Relaxed structures: C2/c Ta2O5(110) on Pnma MoO3(100)

2 cells of Ta2O5(110) on 5 of MoO3(100), with [001] along [011]; the film is strained by +1.1% and −3.1% in the plane and +0.9% along its normal. The learned potential PET-MAD placed the film on the substrate, for up to three pairs of terminations. DFT then relaxed up to 6 Å on each side of the interface, with the rest of the substrate held and the rest of the film rigid, and the same atoms of each slab alone.

The strained slab of C2/c Ta2O5(110) alone (80 O and 32 Ta atoms), relaxed in r2SCAN+rVV10:
112
Lattice="3.6869 3.9015 0 -11.0606 7.8029 0 0 0 30.72" pbc="T T F"
O 0.21 1.235 6.616
O -3.477 7.087 6.615
O -1.999 4.192 6.747
O -5.685 10.044 6.747
Ta -0.719 2.864 7.217
Ta -4.405 8.716 7.217
O -0.624 6.268 7.676
O -7.998 8.219 7.676
O 0.605 3.943 7.755
O -6.768 5.894 7.755
Ta -2.56 5.866 7.833
Ta -9.934 7.817 7.833
O -1.558 2.16 8.66
O -4.065 5.172 8.72
O -5.245 8.012 8.66
O -7.752 11.024 8.72
Ta 0.322 5.494 9.13
Ta -7.052 7.444 9.13
O 1.224 1.465 9.196
O -2.462 7.317 9.196
O -1.512 4.801 9.539
O -8.886 6.752 9.539
Ta 2.228 2.633 10.271
O -3.572 3.102 10.293
O 1.107 4.122 10.337
Ta -5.146 4.584 10.271
O -6.267 6.073 10.337
O -7.259 8.954 10.293
O -0.967 2.504 11.282
Ta -2.042 4.094 11.327
O -4.654 8.357 11.282
Ta -5.729 9.946 11.328
O -3.609 5.517 11.373
O -7.295 11.369 11.373
O -1.948 7.647 12.088
O -9.322 9.598 12.088
O -0.961 5.195 12.319
O -8.335 7.145 12.319
Ta -0.231 1.304 12.539
Ta -3.918 7.156 12.539
O -2.966 3.407 12.874
O -6.653 9.259 12.874
O 1.906 4.544 13.3
O -5.468 6.495 13.3
Ta -0.832 6.646 13.634
Ta -8.205 8.597 13.634
O -0.1 2.756 13.854
O -3.786 8.608 13.854
O -2.8 6.159 14.086
O -10.173 8.11 14.086
O -4.827 4.378 14.772
O -8.513 10.23 14.772
Ta 0.977 3.859 14.88
O -0.107 5.439 14.919
Ta -6.396 5.81 14.88
O -7.481 7.389 14.919
O -2.208 3.762 15.8
Ta -3.296 5.341 15.841
O -5.894 9.614 15.8
Ta -6.982 11.193 15.841
O -1.177 0.921 15.952
O -4.864 6.774 15.952
O 0.484 3.045 16.636
O -6.889 4.996 16.636
O -2.216 6.445 16.867
O -9.589 8.395 16.867
Ta -1.485 2.554 17.086
Ta -5.172 8.406 17.086
O -4.221 4.657 17.422
O -7.907 10.509 17.422
O 0.651 5.794 17.847
O -6.722 7.744 17.847
Ta 1.601 2.044 18.182
Ta -2.086 7.896 18.182
O -1.354 4.006 18.402
O -5.041 9.858 18.402
O -0.367 1.557 18.634
O -4.054 7.409 18.634
O 1.301 3.688 19.352
Ta -0.271 5.101 19.389
O -6.073 5.639 19.352
O -1.339 6.695 19.427
Ta -7.645 7.052 19.389
O -8.713 8.646 19.427
O -2.428 2.201 20.43
O -3.423 5.085 20.386
O -6.115 8.053 20.43
O -7.11 10.937 20.386
Ta -0.852 0.72 20.462
Ta -4.538 6.572 20.462
O -0.807 4.412 21.183
O -8.181 6.362 21.183
O 0.164 1.891 21.523
O -3.523 7.743 21.523
Ta -2.643 3.706 21.592
Ta -6.33 9.558 21.592
O 1.753 4.049 22.016
O -5.62 5.999 22.016
O -4.452 3.156 22.059
O -8.139 9.009 22.059
Ta 0.241 3.339 22.878
Ta -7.133 5.29 22.878
O -1.683 2.933 23.033
O -2.946 5.254 22.969
O -5.37 8.785 23.033
O -6.633 11.106 22.969
Ta -1.617 6.338 23.487
Ta -8.99 8.288 23.487
O -0.329 5.03 23.972
O -7.703 6.981 23.972
O 1.16 2.112 24.102
O -2.527 7.964 24.102
